Relaxed structures from a DFT study of a Si dangling bond (backed by two N and one O) near the interface of Si2N2O on Si(001)

They can include metastable forms and reference structures, such as a clean host or a free molecule. Learned potentials proposed many of the starting structures, and made any amorphous part.

A reaction's end (FH7N50O25Si161), relaxed in HSE06:
244
Lattice="11.5491 0 0 0 11.5491 0 -0.0578 0.2343 28.0609" pbc="T T T"
O 7.361 7.49 0.101
N 11.303 0.244 0.172
N 3.495 3.328 0.374
Si 9.493 3.914 0.729
Si 6.526 11.484 0.676
Si 1.359 0.344 0.888
Si 5.092 3.688 0.943
Si 5.907 7.605 0.882
Si 1.377 7.771 0.909
Si 9.682 0.103 0.982
Si 10.486 7.807 1.009
Si 2.069 4.019 1.145
Si 1.887 9.817 2.038
Si 5.808 1.8 2.122
Si 9.631 5.868 2.094
Si 5.953 9.637 2.096
Si 5.6 5.694 2.211
Si 9.514 2.062 2.255
Si 9.753 9.68 2.254
Si 1.663 2.085 2.417
Si 1.928 5.982 2.366
Si 3.89 9.759 3.376
Si 3.799 1.914 3.49
Si 7.655 5.807 3.464
Si 7.619 1.989 3.602
Si 11.481 5.778 3.604
Si 7.779 9.615 3.568
Si 0.088 9.751 3.618
Si 11.35 2.043 3.746
Si 3.829 5.929 3.697
Si 3.824 0.043 4.889
Si 3.83 3.879 4.871
Si 7.673 3.933 4.911
Si 7.68 7.704 4.918
Si 11.531 7.768 4.919
Si 3.861 7.9 4.916
Si 7.694 11.577 4.913
Si 11.508 0.077 5.015
Si 11.475 3.947 5.052
Si 1.922 0.071 6.298
Si 5.754 0.06 6.258
Si 1.927 3.893 6.273
Si 5.739 3.937 6.253
Si 9.544 3.935 6.345
Si 1.92 7.787 6.274
Si 5.764 7.804 6.301
Si 9.602 7.751 6.3
Si 9.575 11.594 6.337
Si 5.759 2.009 7.611
Si 1.936 5.827 7.612
Si 5.731 5.843 7.638
Si 1.921 1.996 7.654
Si 9.58 1.993 7.67
Si 9.584 5.842 7.693
Si 1.895 9.699 7.658
Si 5.759 9.724 7.666
Si 9.574 9.676 7.687
Si 3.845 2.023 8.995
Si 7.654 2.007 9.015
Si 11.528 2 8.998
Si 0.009 5.801 8.983
Si 3.818 5.818 9.015
Si 7.645 5.835 9.029
Si 3.826 9.716 9.021
Si 11.527 9.691 9.022
Si 7.655 9.722 9.056
Si 0.003 7.722 10.322
Si 3.821 7.756 10.331
Si -0.019 0.093 10.365
Si 3.835 0.127 10.367
Si 7.657 0.119 10.409
Si -0.007 3.899 10.398
Si 3.814 3.905 10.417
Si 7.659 3.903 10.414
Si 7.641 7.765 10.36
Si 9.612 7.728 11.635
Si 9.612 0.106 11.727
Si 1.911 0.165 11.723
Si 5.716 7.728 11.707
Si 1.914 7.759 11.694
Si 5.725 0.13 11.773
Si 1.892 3.898 11.816
Si 5.731 3.883 11.792
Si 9.61 3.894 11.763
Si 9.625 9.655 12.946
Si 1.905 9.742 12.952
Si 5.692 9.678 12.986
Si 5.744 5.819 13.113
Si 1.919 5.872 13.114
Si 9.573 5.861 13.058
Si 9.654 1.982 13.177
Si 1.886 1.996 13.261
Si 5.718 2.012 13.255
Si 7.666 9.543 14.2
Si 3.77 9.697 14.339
Si -0.001 9.828 14.278
Si 11.491 5.994 14.389
Si 7.731 1.942 14.526
Si 3.849 5.803 14.507
Si 7.673 5.781 14.466
Si 3.786 1.985 14.706
Si 11.514 2.039 14.691
Si 7.655 11.366 15.588
Si 3.774 7.805 15.72
Si 7.598 7.755 15.73
Si -0.023 8 15.666
Si -0.004 4.191 15.847
Si 7.814 3.895 15.898
Si 3.794 11.44 15.908
Si 11.437 11.493 15.941
Si 3.803 4.004 16.079
Si 9.554 8.229 16.908
Si 5.844 10.688 16.892
Si 1.851 7.867 17.082
Si 5.652 8.175 17.058
Si 5.892 3.667 17.225
Si 9.361 11.12 17.161
Si 9.728 4.43 17.311
Si 1.796 4.643 17.323
Si 1.827 11.104 17.261
O 9.275 1.006 17.995
N 1.685 6.303 18.025
N 1.905 9.445 17.979
N 9.105 9.594 18.048
N 6.08 2.193 18.258
H 10.05 3.358 18.275
O 5.328 7.259 18.422
O 1.499 3.499 18.481
Si 9.771 6.591 18.461
N 1.938 0.657 18.608
N 6.302 4.687 18.62
Si 6.153 0.496 18.723
N 8.266 7.163 19.091
Si 1.732 2.207 19.42
Si 5.501 5.973 19.419
Si 8.842 1.46 19.477
Si 6.636 3.259 19.502
Si 8.31 8.856 19.475
N 11.023 7.048 19.641
N 4.86 11.211 19.602
Si 3.318 0.341 19.712
Si 1.115 6.556 19.677
Si 1.661 9.453 19.682
N 7.492 0.483 19.872
H 7.908 6.684 19.911
O 6.827 9.397 19.924
N 3.372 2.049 19.965
N 8.238 3.017 19.957
N 4.106 5.133 19.991
O 0.087 9.652 20.03
N 2.113 7.907 20.333
O 10.122 1.172 20.425
N 2.528 10.621 20.608
Si 4.115 3.414 20.656
Si 10.854 8.401 20.72
Si 5.524 10.015 20.744
O 5.705 3.122 20.84
N 1.336 5.316 20.782
O 6.268 6.468 20.827
N 0.806 2.494 20.931
N 9.237 8.796 20.941
Si 2.995 5.473 21.233
N 4.742 8.589 21.421
Si 7.493 0.338 21.587
Si 10.841 2.064 21.575
Si 8.434 3.263 21.671
O 10.044 3.493 21.77
Si 1.334 3.904 21.787
Si 3.094 8.129 21.786
N 3.05 3.88 21.866
N 6.03 11.133 21.989
H 7.697 4.436 22.118
Si 5.914 7.448 22.103
O -0.018 8.194 22.187
Si 2.42 10.782 22.282
N 8.709 10.979 22.339
N 8.039 1.77 22.477
N 3.073 6.583 22.505
Si 8.691 9.297 22.48
N 7.174 8.477 22.738
O 3.617 11.724 22.718
O 1.069 11.417 22.841
N 2.614 9.256 22.974
Si 5.135 0.316 23.223
N 10.748 1.415 23.185
Si 9.138 0.723 23.399
N 5.172 2.024 23.386
H 6.048 2.524 23.422
N 0.804 4.275 23.446
N 5.383 6.395 23.473
H 6.779 8.832 23.608
Si 11.114 8.089 23.748
Si 0.803 1.083 23.886
N 2.195 2.121 23.945
O 7.949 6.065 23.87
N 9.747 9.141 23.914
Si 3.778 5.949 23.977
N 10.541 6.517 23.958
Si 3.869 2.588 24.292
N 3.503 4.294 24.414
Si 11.316 5.111 24.443
Si 6.531 5.988 24.623
Si 2.312 9.246 24.632
Si 1.896 3.668 24.654
Si 9.21 5.958 24.83
N 0.919 8.227 24.839
N 5.402 11.357 24.824
N 8.521 11.587 24.903
N 9.866 4.368 25.024
H 5.201 10.417 25.138
F 1.984 10.726 25.058
O 6.545 4.499 25.258
Si 9.216 10.058 25.276
N 3.185 6.719 25.415
O 0.474 0.877 25.452
O 3.601 9.164 25.672
O 6.443 7.147 25.769
N 0.627 5.559 25.907
Si 1.504 6.979 25.889
N 4.109 2.076 25.967
Si 5.402 0.981 26.074
O 8.101 9.209 26.114
N 6.841 1.968 26.156
O 8.914 6.702 26.243
N 1.647 3.283 26.329
O 10.427 10.523 26.264
Si 8.229 0.988 26.375
N 9.741 1.763 26.359
Si 10.942 0.521 26.549
Si 9.739 3.454 26.456
Si 6.865 3.636 26.617
Si 7.708 7.728 26.605
Si 3.583 7.861 26.655
Si 2.931 2.448 27.144
Si 0.785 4.428 27.261
N 8.358 3.913 27.381
N 2.005 7.683 27.388
O 5.431 11.669 27.466
O 5.771 4.227 27.605
N 10.78 3.979 27.703
H 10.022 8.177 27.659
O 2.373 1.038 27.785
O 4.714 7.926 27.763
N 8.12 0.282 28.008
